Relaxed structures from a DFT study of these cases:
- an O vacancy with added 2 H near the interface of amorphous HfO2 on amorphous InGa3Zn2O8
- an O vacancy near the interface of amorphous HfO2 on amorphous InGa3Zn2O8

They can include metastable forms and reference structures, such as a clean host or a free molecule. Learned potentials proposed many of the starting structures, and made any amorphous part.

A periodic cell (Ga30H2Hf40In10O159Zn20, charge +2), relaxed in r2SCAN:
261
Lattice="11 0 0 0 11 0 0 0 25.96" pbc="T T T"
Ga 0.848 4.858 0.221
O 0.648 1.346 0.374
Ga 1.824 9.365 0.559
O 4.51 5.751 0.677
O 4.289 10.994 0.66
O 0.566 8.039 0.809
O 3.468 8.463 0.895
Zn 4.79 1.884 1.029
O 10.266 5.837 0.953
In 9.758 2.441 1.112
O 7.686 9.979 1.312
Zn 7.295 0.861 1.734
O 1.839 5.516 1.688
O 7.174 5.859 1.706
Zn 7.08 7.977 1.794
In 9.781 9.828 1.841
O 1.033 10.369 1.933
Ga 1.413 1.294 2.14
Ga 4.508 9.774 2.101
O 3.166 2.028 2.187
O 6.254 2.593 2.163
Zn 5.794 4.539 2.196
Ga 0.518 6.783 2.284
O 9.037 7.793 2.311
O 0.597 3.039 2.384
O 9.339 0.866 2.486
Ga 8.898 5.601 2.527
In 3.478 6.77 2.459
O 8.891 3.72 2.551
Zn 2.643 3.841 2.708
O 5.235 8.073 2.854
O 5.767 0.047 2.994
O 1.722 7.865 3.156
O 4.258 4.909 3.359
O 3.338 10.165 3.471
O 10.591 5.801 3.562
Zn 4.057 1 3.719
Zn 7.62 2.808 3.675
Ga 1.503 9.664 3.739
Ga 0.18 4.075 3.899
O 10.312 9.634 3.987
O 1.177 0.751 4.067
O 8.165 6.052 4.27
In 10.094 0.786 4.525
In 9.068 7.94 4.487
Ga 6.746 10.638 4.478
O 1.918 4.281 4.559
Ga 5.454 7.87 4.716
O 7.109 8.873 4.674
O 8.019 0.974 4.94
O 3.48 6.897 4.869
O 10.233 2.966 5.024
O 6.585 3.566 5.062
Ga 3.489 5.05 5.171
O 3.69 1.96 5.277
Ga 7.218 5.181 5.54
O 1.629 9.32 5.601
O 5.896 6.423 5.72
O 5.884 0.208 5.999
In 1.921 1.207 6.027
Ga 2.766 8.02 6.127
Zn 5.076 2.886 6.169
O 4.584 8.672 6.352
O 9.733 7.887 6.456
O 10.82 0.31 6.561
Zn 0.016 9.299 6.686
Ga 7.461 1.077 6.785
Ga 10.454 3.379 6.801
O 4.094 4.517 6.845
Ga 4.755 10.351 7.138
O 1.075 2.643 7.293
O 10.534 5.129 7.287
O 7.936 5.174 7.264
Zn 5.66 7.204 7.424
O 3.048 10.994 7.411
O 6.318 2.307 7.569
O 9.101 2.289 7.566
Ga 9.122 6.595 7.616
O 2.047 7.422 7.713
O 8.32 10.725 7.799
Ga 9.934 0.605 8.219
Zn 0.94 5.866 8.247
O 7.402 7.617 8.262
In 7.707 3.583 8.654
O 0.392 9.808 8.665
O 5.781 10.376 8.653
Ga 4.223 4.64 8.78
O 4.558 6.62 8.902
Ga 7.458 9.392 8.887
Ga 2.203 10.306 8.904
Zn 1.781 2.62 9.002
Zn 5.467 1.511 9.185
O 3.782 2.845 9.154
O 10.2 6.886 9.206
Ga 2.856 7.368 9.456
O 6.036 4.586 9.622
O 2.366 5.448 9.584
O 3.47 9.151 9.587
O 1.962 0.752 9.971
Ga 10.721 8.668 10.008
O 9.916 0.989 10.051
O 7.201 1.999 10.052
In 6.339 6.624 10.201
O 8.954 9.298 10.158
O 8.871 4.149 10.437
O 6.442 8.812 10.53
O 1.335 7.83 10.612
O 1.107 3.114 10.729
Ga 9.563 5.865 10.672
Ga 4.877 9.874 10.677
O 4.864 0.702 10.823
Ga 8.31 0.894 11.018
Zn 0.504 0.427 11.144
In 3.313 1.979 11.209
O 8.158 6.83 11.237
Ga 1.829 4.767 11.355
Zn 7.162 3.447 11.47
O 3.521 4.015 11.68
O 0.002 5.324 11.666
Ga 7.974 8.753 11.735
O 5.079 6.679 11.877
O 0.087 9.603 11.89
In 10.23 3.135 11.96
O 7.763 10.633 12.245
O 4.509 9.367 12.402
O 8.268 2.09 12.502
Ga 4.697 5.062 12.521
Ga 1.112 8.042 12.504
O 10.89 1.281 12.791
O 2.13 6.34 12.846
O 2.715 0.924 12.902
O 6.207 4.097 12.925
Zn 5.677 8.051 13.193
O 1.284 3.699 13.302
O 10.567 7.374 13.404
Zn 10.282 10.419 13.439
O 7.587 8.212 13.457
Zn 3.407 10.232 13.592
O 9.704 4.207 13.764
Hf 0.281 5.504 13.83
Hf 7.381 0.808 14.062
Hf 1.453 1.91 14.081
O 2.055 8.623 14.102
O 4.335 5.228 14.393
Zn 8.853 7.264 14.544
O 5.654 2.01 14.727
Hf 3.172 6.906 14.703
O 8.883 10.662 14.76
Hf 5.832 4.008 14.966
O 4.915 7.923 14.992
O 0.528 10.915 15.069
O 6.094 10.607 15.24
O 8.373 2.119 15.34
O 7.457 5.05 15.444
O 1.689 5.623 15.367
O 2.887 2.308 15.532
O 3.275 10.534 15.503
O 0.129 2.384 15.632
O 10.123 5.908 15.608
Hf 9.3 3.96 15.767
Hf 4.589 0.914 16.129
Hf 9.888 0.853 16.097
Hf 1.535 9.495 16.108
O 7.848 7.641 16.285
Hf 6.155 8.886 16.392
O 2.637 7.678 16.602
O 10.958 8.117 16.695
O 5.507 4.139 16.994
Hf 0.702 6.229 17.04
Hf 1.82 3.023 17.133
O 0.012 4.147 17.136
Hf 7.049 5.807 17.456
O 10.169 10.403 17.497
O 6.019 1.287 17.574
O 8.485 4.36 17.635
O 5.422 7.296 17.623
Hf 9.154 8.514 17.766
O 7.504 9.736 17.839
O 4.903 9.893 17.753
O 9.514 1.87 17.886
O 3.569 1.994 17.914
O 2.237 10.04 17.889
O 2.234 4.858 18.025
O 1.085 1.691 18.429
Hf 3.646 8.298 18.354
Hf 5.392 2.925 18.678
O 8.277 6.876 18.704
Hf 10.016 3.679 18.91
O 10.781 5.835 18.911
H 4.436 5.9 18.883
H 6.295 4.87 19.099
O 1.753 7.567 19.091
Hf 6.493 0.039 19.207
Hf 10.153 0.449 19.237
Hf 2.744 0.547 19.298
O 10.151 8.506 19.54
O 3.944 6.326 19.604
O 6.998 2.189 19.753
Hf 1.726 5.625 19.899
O 4.701 0.996 19.976
O 3.374 9.488 20.084
O 8.415 10.853 20.088
O 8.819 4.562 20.239
O 0.866 10.844 20.194
O 0.716 3.904 20.267
O 4.524 3.596 20.416
O 9.907 2.103 20.46
Hf 9.459 6.528 20.451
Hf 0.966 8.816 20.562
O 6.192 9.827 20.91
O 2.439 1.769 21.032
Hf 7.646 3.272 21.331
O 0.387 6.832 21.293
O 8.088 7.738 21.32
Hf 0.591 2.312 21.548
Hf 4.654 5.343 21.488
O 2.616 5.644 21.72
Hf 8.142 9.682 21.805
O 6.641 4.95 21.902
Hf 4.426 9.122 21.868
O 10.31 9.531 21.932
Hf 4.269 2.032 21.979
O 5.289 7.243 21.997
O 2.311 8.479 22.14
O 4.257 0.033 22.514
O 6.258 2.183 22.511
O 9.123 5.717 22.456
Hf 7.275 6.721 22.948
O 8.737 2.824 22.961
O 4.2 3.978 22.96
O 0.492 3.515 23.115
Hf 1.605 6.819 23.104
O 0.475 0.957 23.207
O 7.213 8.744 23.468
O 8.698 10.787 23.497
Hf 10.689 10.188 23.767
Hf 9.658 4.415 23.897
O 3.169 1.739 24.011
O 0.312 8.229 23.966
O 4.299 8.976 24.005
Hf 7.121 2.217 24.442
O 5.801 5.984 24.407
O 3.123 6.381 24.354
O 0.313 5.816 24.526
Hf 3.925 10.904 24.576
O 6.082 0.331 24.687
Hf 1.278 2.208 24.671
O 8.486 6.59 24.72
Hf 4.137 4.5 24.908
O 1.923 10.3 24.948
O 8.013 3.968 25.051
Hf 7.506 9.978 25.157
Hf 4.645 7.492 25.333
O 5.424 3.007 25.425
Hf 10.188 7.381 25.424
O 10.67 3.505 25.524
O 2.323 3.841 25.507
O 9.616 9.438 25.522
Zn 7.177 5.521 25.804
O 8.23 1.297 25.888
O 6.319 8.375 25.944

A periodic cell (Ga30H2Hf40In10O159Zn20, charge +2), relaxed in r2SCAN:
261
Lattice="11 0 0 0 11 0 0 0 25.96" pbc="T T T"
Ga 0.846 4.859 0.213
O 0.629 1.333 0.356
Ga 1.815 9.331 0.567
O 4.507 5.727 0.665
O 4.298 10.991 0.673
O 0.618 7.958 0.751
O 3.478 8.456 0.894
Zn 4.765 1.901 1.007
O 10.246 5.82 0.958
In 9.726 2.442 1.103
O 7.645 9.969 1.332
Zn 7.259 0.86 1.739
O 1.83 5.493 1.692
O 7.169 5.866 1.706
Zn 7.076 7.966 1.798
In 9.747 9.848 1.851
O 0.995 10.343 1.918
Ga 1.387 1.283 2.127
O 6.224 2.604 2.144
Ga 4.506 9.766 2.111
O 3.143 2.02 2.169
Zn 5.756 4.555 2.155
Ga 0.499 6.766 2.276
O 9.06 7.802 2.291
O 0.571 3.023 2.378
O 9.312 0.872 2.485
Ga 8.889 5.583 2.525
In 3.461 6.766 2.456
O 8.864 3.707 2.551
Zn 2.637 3.832 2.703
O 5.226 8.067 2.856
O 5.75 0.051 3.008
O 1.696 7.862 3.14
O 4.245 4.912 3.355
O 3.313 10.163 3.454
O 10.58 5.785 3.562
Zn 4.035 0.998 3.708
Zn 7.578 2.812 3.664
Ga 1.479 9.66 3.734
Ga 0.179 4.064 3.896
O 10.296 9.644 3.992
O 1.164 0.743 4.052
O 8.151 6.062 4.257
In 10.082 0.798 4.526
In 9.068 7.939 4.48
Ga 6.74 10.638 4.485
O 1.915 4.27 4.554
Ga 5.451 7.868 4.715
O 7.106 8.871 4.665
O 8.009 0.978 4.94
O 3.466 6.9 4.864
O 10.234 2.964 5.029
O 6.57 3.57 5.063
Ga 3.48 5.052 5.167
O 3.68 1.949 5.273
Ga 7.213 5.184 5.532
O 1.623 9.321 5.596
O 5.887 6.421 5.719
O 5.883 0.207 6.007
In 1.912 1.193 6.024
Ga 2.764 8.025 6.127
Zn 5.063 2.882 6.168
O 4.584 8.674 6.347
O 9.739 7.885 6.446
O 10.819 0.311 6.557
Zn 0.015 9.302 6.689
Ga 7.46 1.079 6.787
Ga 10.462 3.381 6.803
O 4.083 4.515 6.84
Ga 4.754 10.349 7.144
O 7.945 5.179 7.249
O 1.076 2.633 7.297
O 10.544 5.131 7.289
Zn 5.67 7.213 7.421
O 3.046 10.99 7.411
O 6.318 2.314 7.564
O 9.104 2.292 7.563
Ga 9.132 6.597 7.611
O 2.053 7.431 7.717
O 8.326 10.729 7.798
Ga 9.94 0.611 8.219
Zn 0.946 5.875 8.254
O 7.412 7.623 8.256
In 7.714 3.591 8.643
O 0.399 9.817 8.664
O 5.787 10.379 8.653
Ga 4.226 4.648 8.774
O 4.565 6.626 8.895
Ga 7.47 9.397 8.886
Ga 2.21 10.31 8.913
Zn 1.79 2.623 9.004
Zn 5.472 1.524 9.181
O 3.787 2.854 9.155
O 10.212 6.895 9.199
Ga 2.868 7.374 9.459
O 6.043 4.595 9.607
O 2.375 5.454 9.587
O 3.483 9.158 9.592
O 1.973 0.758 9.979
O 9.923 0.995 10.05
O 7.214 2.002 10.042
Ga 10.736 8.676 10.012
In 6.348 6.631 10.197
O 8.971 9.304 10.159
O 8.886 4.155 10.422
O 6.461 8.823 10.525
O 1.349 7.839 10.612
O 1.11 3.117 10.73
Ga 9.574 5.871 10.665
Ga 4.896 9.887 10.673
O 4.875 0.715 10.816
Ga 8.319 0.904 11.021
Zn 0.506 0.442 11.145
In 3.323 1.984 11.215
O 8.167 6.835 11.227
Zn 7.173 3.451 11.448
Ga 1.831 4.769 11.359
O 3.527 4.023 11.68
O 0.012 5.34 11.664
Ga 7.991 8.759 11.731
O 5.069 6.718 11.858
O 0.114 9.619 11.894
In 10.233 3.15 11.965
O 7.774 10.641 12.249
O 4.548 9.402 12.405
O 8.277 2.106 12.499
Ga 4.689 5.1 12.499
Ga 1.14 8.057 12.507
O 10.9 1.293 12.797
O 2.738 0.939 12.922
O 6.231 4.165 12.875
O 2.148 6.354 12.854
Zn 5.694 8.07 13.198
O 1.29 3.72 13.296
O 10.59 7.401 13.401
O 7.605 8.216 13.447
Zn 10.328 10.414 13.464
Zn 3.431 10.239 13.601
O 9.717 4.231 13.761
Hf 0.293 5.533 13.833
Hf 7.404 0.795 14.069
Hf 1.455 1.932 14.075
O 2.096 8.643 14.102
O 4.362 5.252 14.379
Zn 8.851 7.268 14.552
O 5.681 2.039 14.654
Hf 3.193 6.921 14.718
O 8.918 10.669 14.771
Hf 5.882 4.042 14.902
O 4.926 7.953 14.991
O 0.561 10.93 15.09
O 8.392 2.131 15.34
O 6.109 10.635 15.277
O 7.48 5.097 15.428
O 1.697 5.642 15.376
O 2.905 2.353 15.508
O 3.342 10.552 15.522
O 0.152 2.401 15.643
O 10.126 5.945 15.603
Hf 9.311 3.988 15.765
Hf 9.908 0.871 16.112
Hf 4.58 1.012 16.06
Hf 1.581 9.512 16.131
O 7.836 7.673 16.281
Hf 6.135 8.894 16.44
O 2.67 7.684 16.624
O 10.973 8.163 16.678
O 5.557 4.076 16.927
Hf 1.824 3.076 17.122
O 0.016 4.185 17.119
Hf 0.714 6.274 17.05
Hf 7.034 5.815 17.454
O 10.15 10.433 17.524
O 5.977 1.248 17.569
O 8.489 4.36 17.62
O 5.439 7.221 17.58
Hf 9.158 8.537 17.744
O 7.516 9.752 17.845
O 9.505 1.882 17.903
O 3.568 2.021 17.894
O 2.203 10.152 17.874
O 2.222 4.896 18.047
O 4.959 9.756 17.968
O 1.084 1.795 18.453
Hf 3.681 8.118 18.45
Hf 5.416 2.923 18.601
O 8.266 6.893 18.691
Hf 10.037 3.7 18.895
O 10.761 5.86 18.898
O 1.659 7.61 19.016
H 6.252 4.811 19.09
Hf 6.394 10.963 19.215
Hf 10.069 0.458 19.272
Hf 2.705 0.56 19.274
O 10.124 8.556 19.538
O 6.93 2.253 19.773
O 3.834 6.526 19.778
Hf 1.725 5.713 19.91
O 4.659 1.003 20.009
O 3.244 9.499 20.107
O 8.33 10.876 20.118
H 3.319 3.299 20.221
O 4.228 3.667 20.235
O 8.808 4.581 20.196
O 0.827 10.919 20.211
O 0.712 3.953 20.282
Hf 9.442 6.542 20.425
O 9.868 2.139 20.475
Hf 0.96 8.863 20.544
O 6.131 9.793 20.948
O 2.456 1.89 21.019
Hf 7.651 3.316 21.313
O 0.369 6.877 21.276
O 8.062 7.735 21.314
Hf 4.581 5.504 21.407
Hf 0.57 2.35 21.535
O 6.555 4.965 21.787
O 2.536 5.571 21.78
Hf 8.114 9.675 21.819
Hf 4.339 9.107 21.87
O 10.28 9.569 21.919
Hf 4.261 1.96 22.071
O 5.271 7.266 22.088
O 2.268 8.473 22.166
O 9.073 5.667 22.417
O 4.185 0 22.539
O 6.239 2.183 22.486
O 4.198 3.972 22.881
Hf 7.265 6.696 22.939
O 8.682 2.845 22.988
O 0.437 3.512 23.125
Hf 1.562 6.806 23.112
O 0.487 0.95 23.193
O 7.278 8.698 23.506
O 8.676 10.795 23.511
Hf 10.662 10.196 23.764
Hf 9.611 4.434 23.936
O 0.232 8.221 23.944
O 3.172 1.726 24.024
O 4.291 8.962 24.018
O 3.117 6.382 24.338
Hf 7.119 2.189 24.429
O 5.806 5.943 24.4
O 0.29 5.816 24.534
Hf 3.896 10.865 24.616
O 6.06 0.308 24.659
Hf 1.254 2.216 24.663
O 8.506 6.47 24.696
Hf 4.13 4.477 24.822
O 1.91 10.27 24.958
O 8.013 3.905 25.13
Hf 7.489 9.976 25.176
Hf 4.644 7.459 25.336
O 5.406 2.99 25.384
Hf 10.153 7.385 25.438
O 10.664 3.5 25.529
O 2.313 3.846 25.469
O 9.6 9.434 25.55
Zn 7.154 5.479 25.814
O 8.201 1.247 25.889
O 6.324 8.346 25.937

A periodic cell (Ga30H2Hf40In10O159Zn20, charge +4), relaxed in r2SCAN:
261
Lattice="11 0 0 0 11 0 0 0 25.96" pbc="T T T"
O 0.624 1.331 0.348
Ga 0.831 4.852 0.258
O 4.452 5.845 0.633
Ga 1.827 9.346 0.552
O 4.3 0.021 0.669
O 0.621 7.977 0.784
O 3.491 8.497 0.891
O 10.256 5.819 0.978
Zn 4.817 1.917 1.059
In 9.737 2.428 1.097
O 7.687 9.981 1.337
O 1.843 5.493 1.716
Zn 7.287 0.839 1.755
O 7.14 5.799 1.783
Zn 7.078 7.953 1.813
In 9.777 9.846 1.849
O 1.022 10.355 1.916
Ga 1.413 1.283 2.113
Ga 4.507 9.762 2.093
O 3.165 2.02 2.175
O 6.322 2.508 2.216
Ga 0.55 6.778 2.303
O 9.05 7.792 2.266
O 0.602 3.027 2.352
In 3.512 6.743 2.434
O 9.345 0.877 2.515
Ga 8.916 5.604 2.514
O 8.949 3.721 2.574
Zn 5.985 4.404 2.637
Zn 2.635 3.821 2.708
O 5.244 8.055 2.859
O 5.762 10.997 3.004
O 1.758 7.862 3.151
O 4.245 4.876 3.37
O 3.339 10.158 3.461
O 10.607 5.811 3.577
Zn 4.076 0.984 3.681
Zn 7.825 2.679 3.743
Ga 1.522 9.654 3.721
Ga 0.151 4.054 3.862
O 10.338 9.614 3.981
O 1.195 0.739 4.051
O 8.194 6.074 4.258
In 10.134 0.742 4.544
In 9.117 7.928 4.476
Ga 6.76 10.601 4.465
O 1.886 4.231 4.568
Ga 5.489 7.851 4.707
O 7.148 8.845 4.67
O 6.556 3.658 4.828
O 8.042 0.947 4.944
O 3.477 6.864 4.873
O 10.202 2.937 4.997
Ga 3.448 5.023 5.158
O 3.74 1.923 5.254
Ga 7.245 5.193 5.505
O 1.663 9.343 5.599
O 5.907 6.405 5.715
O 5.921 0.158 6.003
In 1.979 1.153 5.995
Zn 5.143 2.891 6.051
Ga 2.792 8.023 6.094
O 4.612 8.642 6.348
O 9.773 7.871 6.458
O 10.852 0.274 6.578
Zn 0.062 9.272 6.705
Ga 7.478 1.009 6.786
Ga 10.516 3.337 6.764
O 4.126 4.471 6.806
Ga 4.784 10.312 7.134
O 1.143 2.616 7.238
O 10.537 5.093 7.238
O 7.956 5.152 7.216
Zn 5.676 7.17 7.422
O 3.095 10.985 7.439
O 6.365 2.32 7.472
O 9.16 2.256 7.549
Ga 9.14 6.576 7.596
O 2.085 7.446 7.704
O 8.348 10.68 7.797
Zn 0.973 5.884 8.078
Ga 9.951 0.581 8.214
O 7.418 7.566 8.262
In 7.776 3.558 8.573
Ga 4.244 4.584 8.705
O 0.463 9.769 8.688
O 5.812 10.349 8.655
O 4.574 6.56 8.904
Ga 7.501 9.339 8.873
Ga 2.26 10.265 8.921
Zn 1.82 2.462 8.955
Zn 5.488 1.484 9.095
O 3.807 2.797 9.165
O 10.245 6.841 9.184
O 2.354 5.377 9.437
Ga 2.889 7.332 9.444
O 6.075 4.529 9.562
O 3.52 9.116 9.629
O 7.241 1.945 9.933
O 2.044 0.709 10.015
O 9.911 0.918 10.05
Ga 10.793 8.615 10.009
O 9.012 9.203 10.13
In 6.326 6.559 10.228
O 8.874 4.117 10.424
O 6.496 8.787 10.532
O 0.871 3.006 10.571
Ga 9.59 5.825 10.63
O 1.406 7.753 10.641
Ga 4.943 9.868 10.67
O 4.993 0.709 10.817
Ga 8.295 0.899 10.992
Ga 1.668 4.593 11.026
Zn 0.514 0.434 11.121
In 3.42 1.927 11.214
O 8.165 6.75 11.227
Zn 7.015 3.446 11.259
O 3.329 3.995 11.628
O 0.063 5.337 11.643
Ga 8.036 8.666 11.683
O 4.995 6.768 11.843
O 0.149 9.572 11.869
In 10.129 3.115 11.977
O 8.026 10.589 12.272
O 8.058 2.126 12.478
Ga 4.201 5.301 12.489
Ga 1.198 8.044 12.521
O 4.678 9.492 12.452
O 5.974 4.276 12.578
O 10.777 1.234 12.78
O 2.713 0.894 12.879
O 2.326 6.348 12.944
Zn 5.731 8.062 13.188
Zn 10.024 10.376 13.222
O 1.203 3.602 13.28
O 10.685 7.33 13.401
O 7.658 8.181 13.425
Zn 3.456 10.224 13.611
O 9.669 4.242 13.752
Hf 0.362 5.44 13.807
Hf 1.382 1.804 14.035
Hf 7.4 0.787 14.072
O 2.114 8.647 14.139
O 4.33 5.212 14.443
Hf 5.926 4.055 14.468
Zn 8.973 7.311 14.513
O 5.639 2.098 14.674
Hf 3.207 6.957 14.801
O 8.897 10.622 14.788
O 4.97 7.934 14.989
O 0.589 10.983 15.144
O 6.081 10.667 15.243
O 8.386 2.091 15.302
O 1.696 5.626 15.398
O 2.822 2.242 15.49
O 7.355 4.966 15.451
O 3.349 10.511 15.541
O 0.08 2.426 15.611
O 10.123 5.89 15.592
Hf 9.334 3.92 15.772
Hf 9.902 0.823 16.096
Hf 4.576 0.989 16.08
Hf 1.576 9.533 16.14
O 7.88 7.676 16.246
Hf 6.14 8.939 16.427
O 10.949 8.145 16.648
O 2.652 7.655 16.681
Hf 0.655 6.278 17.025
Hf 1.733 2.905 17.068
O 0.073 4.165 17.168
Hf 7.172 5.981 17.343
O 5.981 1.286 17.547
O 10.195 10.423 17.526
O 8.517 4.436 17.581
O 5.486 7.294 17.585
Hf 9.2 8.574 17.776
O 7.542 9.772 17.793
O 9.506 1.911 17.865
O 3.533 2.014 17.878
H 3.231 5.139 17.899
O 4.97 9.803 17.911
O 2.257 10.048 17.908
O 2.314 4.843 17.979
O 5.601 4.655 18.069
O 1.057 1.603 18.364
H 5.022 5.307 18.542
Hf 3.675 8.172 18.483
O 8.279 6.934 18.694
Hf 5.282 2.697 18.875
Hf 9.996 3.72 18.922
O 10.772 5.859 18.898
O 1.709 7.59 19.094
Hf 6.482 10.934 19.215
Hf 2.706 0.503 19.322
Hf 10.132 0.497 19.255
O 10.151 8.519 19.545
O 3.86 6.303 19.643
O 6.981 2.147 19.813
O 4.669 0.961 19.945
Hf 1.704 5.711 20.003
O 3.316 9.491 20.124
O 8.416 10.82 20.077
O 0.749 3.911 20.178
O 8.735 4.591 20.184
O 0.842 10.874 20.213
O 9.905 2.151 20.462
O 4.543 3.604 20.512
Hf 9.438 6.542 20.467
Hf 0.949 8.851 20.607
O 6.181 9.829 20.932
O 2.439 1.809 21.029
O 0.369 6.841 21.295
O 8.076 7.75 21.316
Hf 7.599 3.307 21.38
Hf 4.567 5.437 21.501
Hf 0.592 2.36 21.561
O 6.585 5.015 21.813
O 2.518 5.593 21.81
Hf 8.162 9.687 21.837
Hf 4.385 9.16 21.919
O 10.321 9.54 21.946
O 5.263 7.29 22.047
Hf 4.206 2.106 22.109
O 2.28 8.481 22.175
O 9.092 5.697 22.421
O 4.235 0.076 22.533
O 6.215 2.235 22.548
O 8.68 2.879 23
O 4.171 4.041 23.009
Hf 7.263 6.721 22.964
O 0.456 3.557 23.108
O 0.478 0.98 23.19
Hf 1.566 6.828 23.178
O 7.271 8.729 23.501
O 8.72 10.793 23.513
Hf 10.706 10.204 23.802
O 3.149 1.773 24.024
Hf 9.599 4.474 23.969
O 0.245 8.226 23.985
O 4.297 9.023 24.02
O 3.123 6.434 24.343
O 5.821 5.986 24.417
Hf 7.097 2.224 24.479
O 0.286 5.827 24.569
Hf 3.91 10.929 24.61
O 6.075 0.336 24.683
Hf 1.242 2.245 24.671
O 8.507 6.464 24.719
O 1.902 10.29 24.938
Hf 4.12 4.537 24.964
O 8.01 3.929 25.16
Hf 7.515 10.009 25.188
Hf 4.668 7.517 25.334
O 5.405 3.026 25.45
O 10.656 3.505 25.523
O 2.3 3.858 25.516
Hf 10.147 7.391 25.48
O 9.625 9.452 25.559
O 8.229 1.251 25.881
Zn 7.106 5.468 25.88
O 6.355 8.375 25.954
